Relaxed structures from a DFT study of a 5-layer stack of MoS2 in AbA CaC AbA BcB CbC stacking; sites lettered from the bottom, anions in capitals

They can include metastable forms, forms that only their symmetry keeps from distorting, and reference structures, such as a clean host or a free molecule. Many lattices were held, and may come from another functional.

A free-standing sheet (5 Mo and 10 S atoms), relaxed in r2SCAN+rVV10:
15
Lattice="2.7463 -1.5856 0 2.7463 1.5856 0 0 0 43" pbc="T T F"
S 0 0 7.511
Mo 1.831 0 9.07
S 0 0 10.628
S 3.662 0 13.73
Mo 0 0 15.288
S 3.662 0 16.847
S 0 0 19.939
Mo 1.831 0 21.496
S 0 0 23.055
S 1.831 0 26.146
Mo 3.662 0 27.704
S 1.831 0 29.263
S 3.662 0 32.382
Mo 1.831 0 33.941
S 3.662 0 35.499

A free-standing sheet (5 Mo and 10 S atoms), relaxed in rev-vdW-DF2:
15
Lattice="2.7394 -1.5816 0 2.7394 1.5816 0 0 0 43" pbc="T T F"
S 0 0 7.6
Mo 1.826 0 9.172
S 0 0 10.743
S 3.653 0 13.762
Mo 0 0 15.334
S 3.653 0 16.907
S 0 0 19.924
Mo 1.826 0 21.495
S 0 0 23.068
S 1.826 0 26.084
Mo 3.653 0 27.655
S 1.826 0 29.229
S 3.653 0 32.27
Mo 1.826 0 33.843
S 3.653 0 35.414

A free-standing sheet (5 Mo and 10 S atoms), relaxed in optB86b-vdW:
15
Lattice="2.7376 -1.5805 0 2.7376 1.5805 0 0 0 43" pbc="T T F"
S 0 0 7.561
Mo 1.825 0 9.133
S 0 0 10.705
S 3.65 0 13.742
Mo 0 0 15.315
S 3.65 0 16.887
S 0 0 19.924
Mo 1.825 0 21.495
S 0 0 23.068
S 1.825 0 26.103
Mo 3.65 0 27.675
S 1.825 0 29.249
S 3.65 0 32.308
Mo 1.825 0 33.881
S 3.65 0 35.453

A free-standing sheet (5 Mo and 10 S atoms), relaxed in LDA:
15
Lattice="2.7023 -1.5602 0 2.7023 1.5602 0 0 0 43" pbc="T T F"
S 0 0 7.911
Mo 1.802 0 9.468
S 0 0 11.026
S 3.603 0 13.922
Mo 0 0 15.48
S 3.603 0 17.038
S 0 0 19.937
Mo 1.802 0 21.494
S 0 0 23.053
S 1.802 0 25.949
Mo 3.603 0 27.507
S 1.802 0 29.066
S 3.603 0 31.991
Mo 1.802 0 33.55
S 3.603 0 35.107
